Relaxed structures from a DFT study of interstitial C at the 30° Shockley partial in Si (Fd-3m)

They can include metastable forms and reference structures, such as a clean host or a free molecule. Learned potentials proposed many of the starting structures, and made any amorphous part.

The defect in the perfect supercell (CSi576, charge -2), relaxed in r2SCAN:
577
Lattice="20.0042 -18.8602 0 20.0042 18.8602 0 0 0 15.3993" pbc="T T T"
Si 20.001 -16.506 0.002
Si 22.225 -15.714 0.002
Si 15.558 -13.369 0.003
Si 22.232 -13.356 0.004
Si 17.78 -12.579 0.004
Si 24.455 -12.563 0.004
Si 11.115 -10.219 0.002
Si 17.784 -10.22 0.004
Si 24.459 -10.206 0.007
Si 13.337 -9.432 0.003
Si 20.007 -9.431 0.006
Si 26.682 -9.411 0.01
Si 13.338 -7.074 0.002
Si 20.006 -7.073 0.008
Si 26.634 -7.058 0.036
Si 8.892 -6.285 0
Si 15.56 -6.288 0.004
Si 22.227 -6.286 0.011
Si 8.891 -3.926 0.001
Si 15.559 -3.93 0.003
Si 22.226 -3.928 0.012
Si 35.555 -3.933 0.001
Si 4.443 -3.139 -0.001
Si 11.113 -3.14 0.002
Si 17.782 -3.145 0.005
Si 24.447 -3.142 0.018
Si 4.444 -0.781 0.001
Si 11.114 -0.781 0.002
Si 17.782 -0.787 0
Si 24.447 -0.785 0.013
Si 31.091 -0.756 0.033
Si 6.667 0.008 0.002
Si 13.336 0.004 0.001
Si 20.004 0 0.004
Si 26.669 0.001 0.016
Si 33.325 -0.016 0.007
Si 39.997 -0.003 -0.001
Si 33.334 2.344 0.004
Si 6.671 2.368 0.002
Si 26.669 2.358 0.009
Si 22.227 3.144 0.001
Si 28.892 3.143 0.008
Si 35.556 3.132 0.003
Si 8.892 3.159 0.001
Si 8.896 5.52 0.001
Si 28.893 5.499 0.004
Si 11.118 6.299 0
Si 24.45 6.288 -0.001
Si 31.117 6.282 0.003
Si 11.117 8.655 0.004
Si 26.673 9.432 -0.001
Si 28.828 -6.245 0.115
Si 28.847 -3.895 0.067
Si 31.056 -3.096 0.112
Si 14.416 8.71 1.847
Si 16.597 11.797 1.846
Si 18.889 -15.72 1.928
Si 18.894 -13.362 1.929
Si 25.564 -13.351 1.93
Si 14.447 -12.579 1.928
Si 21.117 -12.572 1.93
Si 14.449 -10.22 1.928
Si 21.12 -10.214 1.932
Si 27.786 -10.202 1.935
Si 10.004 -9.43 1.927
Si 16.672 -9.433 1.93
Si 23.342 -9.425 1.934
Si 30.006 -9.411 1.93
Si 10.005 -7.072 1.924
Si 16.67 -7.074 1.93
Si 23.323 -7.067 1.948
Si 12.227 -6.286 1.927
Si 18.893 -6.29 1.933
Si 32.2 -6.266 1.923
Si 5.557 -3.925 1.923
Si 12.225 -3.928 1.927
Si 18.892 -3.933 1.931
Si 7.78 -3.138 1.925
Si 14.448 -3.144 1.928
Si 21.114 -3.145 1.936
Si 34.434 -3.148 1.927
Si 1.104 -0.788 1.923
Si 7.78 -0.779 1.926
Si 14.448 -0.786 1.925
Si 21.115 -0.787 1.931
Si 34.44 -0.792 1.933
Si 3.328 0.002 1.925
Si 10.002 0.009 1.926
Si 16.672 -0.002 1.924
Si 23.337 0 1.936
Si 36.664 -0.007 1.927
Si 3.333 2.36 1.927
Si 10.004 2.369 1.925
Si 16.671 2.355 1.915
Si 23.338 2.358 1.928
Si 29.995 2.37 1.944
Si 36.67 2.351 1.928
Si 18.893 3.144 1.92
Si 25.561 3.145 1.932
Si 32.224 3.137 1.931
Si 5.556 3.15 1.928
Si 12.228 3.153 1.923
Si 12.227 5.512 1.919
Si 18.893 5.502 1.911
Si 25.562 5.503 1.925
Si 32.228 5.495 1.929
Si 7.782 6.3 1.929
Si 14.435 6.334 1.884
Si 21.117 6.288 1.917
Si 27.784 6.289 1.928
Si 21.116 8.646 1.91
Si 27.785 8.646 1.924
Si 16.653 9.444 1.894
Si 23.339 9.433 1.917
Si 23.341 11.791 1.913
Si 18.844 12.572 1.882
Si 25.563 12.577 1.92
Si 18.884 14.928 1.917
Si 21.108 15.714 1.921
Si 29.985 -7.053 1.992
Si 25.538 -6.278 1.96
Si 25.539 -3.92 1.958
Si 32.203 -3.915 1.991
Si 27.752 -3.121 1.98
Si 27.768 -0.769 1.956
Si 29.99 0.018 1.956
Si 8.896 -6.284 3.848
Si 35.553 -3.929 3.846
Si 4.444 -3.141 3.847
Si 4.443 -0.783 3.85
Si 17.783 -0.793 3.847
Si 13.337 0.003 3.849
Si 13.338 2.361 3.845
Si 20.005 2.356 3.845
Si 15.557 3.155 3.829
Si 15.552 5.518 3.807
Si 22.229 5.501 3.842
Si 11.115 6.297 3.847
Si 17.779 6.293 3.829
Si 24.452 6.289 3.849
Si 24.453 8.646 3.842
Si 11.111 8.655 3.848
Si 17.774 8.651 3.817
Si 13.335 9.438 3.813
Si 19.999 9.433 3.828
Si 26.675 9.433 3.848
Si 13.329 11.793 3.798
Si 19.986 11.791 3.805
Si 26.679 11.791 3.843
Si 15.552 12.574 3.812
Si 22.216 12.574 3.827
Si 22.225 14.932 3.843
Si 17.774 15.713 3.845
Si 20.003 -16.504 3.853
Si 22.226 -15.715 3.853
Si 15.559 -13.363 3.854
Si 22.229 -13.357 3.855
Si 17.782 -12.576 3.855
Si 24.451 -12.568 3.856
Si 11.115 -10.218 3.853
Si 17.784 -10.218 3.856
Si 24.451 -10.21 3.861
Si 13.338 -9.432 3.854
Si 20.006 -9.43 3.858
Si 26.672 -9.421 3.864
Si 13.337 -7.074 3.853
Si 19.998 -7.072 3.863
Si 26.658 -7.063 3.879
Si 15.558 -6.288 3.855
Si 22.215 -6.284 3.872
Si 28.877 -6.278 3.908
Si 8.892 -3.926 3.85
Si 15.559 -3.931 3.854
Si 22.217 -3.927 3.868
Si 28.882 -3.92 3.889
Si 11.114 -3.14 3.852
Si 17.782 -3.149 3.855
Si 24.435 -3.138 3.88
Si 31.104 -3.128 3.906
Si 11.114 -0.781 3.851
Si 24.442 -0.781 3.867
Si 31.104 -0.775 3.877
Si 37.78 -0.789 3.851
Si 6.666 0.005 3.851
Si 20.004 -0.002 3.854
Si 26.662 0.012 3.878
Si 33.333 -0.003 3.861
Si 6.669 2.363 3.852
Si 26.666 2.366 3.865
Si 33.336 2.354 3.858
Si 22.227 3.144 3.851
Si 35.56 3.139 3.855
Si 8.891 3.152 3.852
Si 28.888 3.154 3.868
Si 8.893 5.51 3.853
Si 28.892 5.507 3.859
Si 31.118 6.285 3.855
Si 19.999 18.858 3.851
Si 32.222 -6.281 5.695
Si 14.456 6.277 5.744
Si 14.456 8.63 5.726
Si 16.675 9.428 5.747
Si 16.688 11.786 5.726
Si 23.344 11.791 5.75
Si 18.905 12.572 5.743
Si 18.891 -15.719 5.779
Si 18.894 -13.361 5.78
Si 25.564 -13.353 5.781
Si 14.447 -12.577 5.78
Si 21.117 -12.572 5.781
Si 14.449 -10.219 5.78
Si 21.119 -10.214 5.784
Si 27.787 -10.206 5.787
Si 10.003 -9.43 5.778
Si 16.672 -9.432 5.782
Si 23.342 -9.425 5.788
Si 10.003 -7.071 5.776
Si 16.668 -7.073 5.783
Si 23.335 -7.067 5.795
Si 30.004 -7.066 5.813
Si 12.225 -6.286 5.778
Si 18.891 -6.289 5.789
Si 25.557 -6.283 5.808
Si 5.556 -3.925 5.773
Si 12.224 -3.928 5.778
Si 18.89 -3.931 5.785
Si 25.558 -3.925 5.801
Si 32.223 -3.927 5.813
Si 7.778 -3.14 5.775
Si 14.447 -3.143 5.779
Si 21.111 -3.144 5.792
Si 27.782 -3.141 5.816
Si 34.447 -3.149 5.78
Si 1.109 -0.786 5.775
Si 7.778 -0.781 5.777
Si 14.447 -0.785 5.775
Si 21.113 -0.786 5.783
Si 27.779 -0.784 5.799
Si 34.445 -0.791 5.785
Si 3.332 0.003 5.776
Si 10.001 0.005 5.776
Si 16.671 -0.004 5.767
Si 23.336 0.002 5.791
Si 30.001 0.003 5.805
Si 36.668 -0.005 5.778
Si 3.335 2.36 5.778
Si 10.003 2.363 5.776
Si 16.672 2.352 5.752
Si 23.337 2.36 5.78
Si 30 2.36 5.791
Si 36.672 2.353 5.78
Si 5.557 3.149 5.779
Si 12.227 3.146 5.771
Si 18.893 3.143 5.766
Si 25.559 3.149 5.788
Si 32.226 3.139 5.785
Si 12.228 5.503 5.768
Si 18.895 5.5 5.753
Si 25.56 5.505 5.778
Si 32.228 5.497 5.781
Si 7.783 6.296 5.78
Si 21.117 6.288 5.762
Si 27.783 6.291 5.783
Si 21.118 8.646 5.753
Si 27.783 8.648 5.777
Si 10.007 9.437 5.782
Si 23.34 9.433 5.763
Si 25.564 12.577 5.763
Si 18.893 14.929 5.767
Si 21.114 15.717 5.77
Si 13.373 11.764 7.538
Si 13.354 9.411 7.648
Si 15.584 12.565 7.646
Si 20.004 -16.504 7.704
Si 22.227 -15.714 7.704
Si 15.559 -13.366 7.705
Si 22.232 -13.356 7.706
Si 17.782 -12.576 7.706
Si 24.454 -12.566 7.707
Si 11.114 -10.219 7.704
Si 17.786 -10.218 7.707
Si 24.459 -10.208 7.712
Si 13.337 -9.433 7.705
Si 20.009 -9.429 7.711
Si 26.682 -9.419 7.717
Si 13.336 -7.074 7.705
Si 20.009 -7.072 7.712
Si 26.68 -7.062 7.729
Si 8.889 -6.285 7.699
Si 15.557 -6.288 7.707
Si 22.232 -6.285 7.723
Si 8.89 -3.926 7.701
Si 15.557 -3.929 7.705
Si 22.229 -3.928 7.715
Si 28.901 -3.932 7.735
Si 35.565 -3.938 7.696
Si 4.444 -3.14 7.699
Si 11.112 -3.141 7.702
Si 17.779 -3.143 7.707
Si 24.453 -3.145 7.728
Si 4.444 -0.782 7.702
Si 11.112 -0.782 7.702
Si 17.779 -0.784 7.699
Si 24.451 -0.787 7.715
Si 31.11 -0.795 7.726
Si 37.781 -0.792 7.703
Si 6.667 0.006 7.702
Si 13.335 0.003 7.7
Si 20.002 0.001 7.705
Si 26.674 -0.002 7.726
Si 33.334 -0.012 7.715
Si 33.337 2.347 7.709
Si 6.67 2.364 7.704
Si 13.337 2.361 7.697
Si 20.002 2.359 7.696
Si 26.671 2.356 7.712
Si 15.568 3.123 7.679
Si 22.224 3.147 7.702
Si 28.895 3.139 7.72
Si 35.56 3.136 7.706
Si 8.893 3.152 7.702
Si 8.896 5.511 7.705
Si 15.575 5.471 7.658
Si 22.225 5.504 7.693
Si 28.894 5.498 7.707
Si 11.121 6.291 7.696
Si 17.789 6.28 7.679
Si 24.448 6.292 7.7
Si 31.117 6.282 7.707
Si 11.125 8.647 7.698
Si 17.794 8.637 7.668
Si 24.448 8.649 7.694
Si 20.015 9.428 7.678
Si 26.671 9.434 7.699
Si 20.039 11.786 7.657
Si 26.669 11.792 7.695
Si 22.25 12.575 7.677
Si 22.226 14.933 7.696
Si 17.781 15.71 7.695
Si 20 18.858 7.702
Si 28.907 -6.29 7.755
Si 31.126 -3.152 7.755
Si 32.305 -6.337 9.436
Si 14.487 8.581 9.546
Si 16.744 11.775 9.546
Si 18.889 -15.722 9.63
Si 18.896 -13.362 9.631
Si 25.57 -13.348 9.632
Si 14.445 -12.581 9.631
Si 21.12 -12.571 9.632
Si 14.448 -10.222 9.63
Si 21.127 -10.212 9.635
Si 27.802 -10.195 9.642
Si 10.001 -9.43 9.627
Si 16.671 -9.433 9.631
Si 23.352 -9.422 9.64
Si 10 -7.072 9.626
Si 16.671 -7.075 9.631
Si 23.365 -7.065 9.644
Si 12.223 -6.286 9.628
Si 18.894 -6.288 9.634
Si 5.555 -3.924 9.624
Si 12.223 -3.928 9.628
Si 18.893 -3.929 9.631
Si 25.578 -3.934 9.649
Si 34.447 -3.167 9.625
Si 7.778 -3.138 9.626
Si 14.446 -3.142 9.629
Si 21.116 -3.144 9.637
Si 1.107 -0.786 9.627
Si 7.779 -0.78 9.628
Si 14.446 -0.784 9.626
Si 21.115 -0.786 9.63
Si 27.792 -0.798 9.647
Si 34.44 -0.808 9.639
Si 3.33 0.004 9.627
Si 10.001 0.008 9.628
Si 16.67 0 9.625
Si 23.338 0 9.637
Si 36.661 -0.014 9.629
Si 30.007 2.332 9.64
Si 36.67 2.346 9.63
Si 3.336 2.362 9.63
Si 10.004 2.367 9.628
Si 16.67 2.357 9.618
Si 23.337 2.358 9.628
Si 18.893 3.144 9.621
Si 25.56 3.144 9.633
Si 32.225 3.128 9.637
Si 5.559 3.153 9.63
Si 12.226 3.154 9.624
Si 12.23 5.512 9.624
Si 18.894 5.501 9.613
Si 25.559 5.502 9.626
Si 32.228 5.488 9.632
Si 14.47 6.245 9.575
Si 7.789 6.306 9.631
Si 21.116 6.289 9.618
Si 27.782 6.288 9.629
Si 21.117 8.647 9.612
Si 27.782 8.646 9.625
Si 10.024 9.443 9.627
Si 16.689 9.419 9.589
Si 23.338 9.434 9.619
Si 23.339 11.792 9.617
Si 18.941 12.57 9.574
Si 25.56 12.578 9.622
Si 18.887 14.926 9.622
Si 21.108 15.717 9.623
Si 30.072 -7.069 9.665
Si 25.597 -6.29 9.673
Si 32.247 -3.988 9.667
Si 27.803 -3.156 9.668
Si 30.019 -0.029 9.669
Si 13.591 11.605 11.172
Si 4.443 -3.139 11.549
Si 13.337 2.363 11.548
Si 20.003 2.358 11.548
Si 15.56 3.148 11.544
Si 15.558 5.506 11.533
Si 22.226 5.503 11.545
Si 17.782 6.289 11.537
Si 24.449 6.289 11.549
Si 17.782 8.647 11.53
Si 24.449 8.647 11.545
Si 13.395 9.321 11.469
Si 20.005 9.433 11.536
Si 26.672 9.433 11.549
Si 20 11.791 11.532
Si 26.672 11.791 11.548
Si 15.678 12.557 11.468
Si 22.224 12.575 11.542
Si 22.224 14.934 11.546
Si 20.001 -16.508 11.555
Si 22.226 -15.713 11.555
Si 15.557 -13.373 11.555
Si 22.236 -13.354 11.556
Si 17.779 -12.58 11.555
Si 24.46 -12.558 11.557
Si 11.114 -10.219 11.552
Si 17.784 -10.221 11.555
Si 24.477 -10.199 11.562
Si 13.336 -9.433 11.553
Si 20.007 -9.431 11.557
Si 26.696 -9.388 11.567
Si 13.336 -7.074 11.553
Si 20.01 -7.072 11.557
Si 26.765 -7.034 11.592
Si 8.89 -6.285 11.551
Si 15.558 -6.288 11.555
Si 22.234 -6.287 11.561
Si 35.529 -3.959 11.558
Si 8.89 -3.926 11.551
Si 15.558 -3.929 11.553
Si 22.232 -3.928 11.561
Si 28.917 -3.94 11.588
Si 11.112 -3.14 11.552
Si 17.781 -3.144 11.555
Si 24.456 -3.146 11.567
Si 31.111 -0.878 11.588
Si 4.445 -0.78 11.552
Si 11.113 -0.781 11.552
Si 17.781 -0.786 11.551
Si 24.452 -0.788 11.561
Si 37.772 -0.804 11.553
Si 6.668 0.01 11.553
Si 13.336 0.005 11.551
Si 20.004 0 11.554
Si 26.676 -0.005 11.566
Si 33.31 -0.035 11.564
Si 39.996 -0.007 11.553
Si 33.333 2.327 11.559
Si 6.674 2.37 11.554
Si 26.671 2.353 11.558
Si 22.226 3.145 11.552
Si 28.895 3.137 11.558
Si 35.553 3.126 11.555
Si 8.896 3.162 11.554
Si 8.904 5.524 11.555
Si 28.894 5.495 11.553
Si 11.124 6.32 11.554
Si 31.117 6.282 11.554
Si 11.133 8.688 11.56
Si 17.756 15.698 11.552
Si 29.081 -6.284 11.671
Si 31.178 -3.306 11.671
Si 31.95 -6.09 12.14
Si 18.874 -15.738 13.478
Si 18.887 -13.374 13.478
Si 25.59 -13.323 13.479
Si 14.445 -12.58 13.478
Si 21.112 -12.578 13.479
Si 14.448 -10.221 13.478
Si 21.121 -10.218 13.481
Si 27.849 -10.129 13.485
Si 10.003 -9.431 13.476
Si 16.671 -9.433 13.479
Si 23.345 -9.426 13.482
Si 30.092 -9.301 13.504
Si 10.003 -7.072 13.475
Si 16.672 -7.074 13.479
Si 23.349 -7.068 13.487
Si 12.225 -6.286 13.477
Si 18.895 -6.288 13.481
Si 25.572 -6.285 13.483
Si 5.555 -3.925 13.474
Si 12.224 -3.927 13.477
Si 18.894 -3.931 13.48
Si 25.566 -3.929 13.496
Si 34.358 -3.266 13.501
Si 7.778 -3.138 13.476
Si 14.447 -3.142 13.478
Si 21.117 -3.144 13.484
Si 27.786 -3.146 13.498
Si 34.392 -0.875 13.483
Si 1.11 -0.783 13.475
Si 7.779 -0.78 13.477
Si 14.447 -0.784 13.476
Si 21.116 -0.787 13.479
Si 27.784 -0.791 13.494
Si 36.626 -0.054 13.476
Si 3.334 0.011 13.476
Si 10.002 0.008 13.477
Si 16.67 0.001 13.475
Si 23.339 -0.001 13.483
Si 30.006 -0.011 13.481
Si 30.002 2.345 13.484
Si 36.652 2.318 13.478
Si 3.344 2.372 13.478
Si 10.004 2.367 13.476
Si 16.67 2.359 13.469
Si 23.338 2.357 13.477
Si 18.893 3.145 13.471
Si 25.561 3.143 13.48
Si 32.224 3.131 13.479
Si 5.569 3.171 13.478
Si 12.227 3.154 13.473
Si 12.228 5.512 13.472
Si 18.892 5.503 13.464
Si 25.561 5.5 13.474
Si 32.227 5.491 13.478
Si 14.449 6.3 13.463
Si 21.115 6.289 13.468
Si 27.784 6.286 13.477
Si 7.814 6.352 13.479
Si 21.115 8.647 13.463
Si 27.784 8.644 13.474
Si 14.449 8.657 13.457
Si 16.67 9.433 13.454
Si 23.337 9.433 13.469
Si 16.66 11.786 13.455
Si 23.337 11.791 13.467
Si 18.882 12.572 13.461
Si 25.559 12.577 13.472
Si 18.887 14.929 13.47
Si 21.11 15.718 13.471
Si 30.168 -6.913 13.721
Si 32.132 -4.135 13.715
C 31.91 -6.061 14.03
Si 13.286 9.553 15.316
Si 13.091 11.961 15.258
Si 15.426 12.582 15.314
Si 37.772 -0.795 15.398
Si 13.336 2.363 15.397
Si 20.004 2.357 15.397
Si 15.559 3.148 15.394
Si 15.556 5.506 15.383
Si 22.227 5.502 15.393
Si 17.78 6.292 15.387
Si 24.45 8.646 15.393
Si 17.776 8.65 15.38
Si 20.001 9.433 15.386
Si 19.999 11.791 15.381
Si 26.674 11.79 15.395
Si 22.224 12.575 15.391
Si 22.224 14.933 15.395
Si 17.773 15.71 15.397
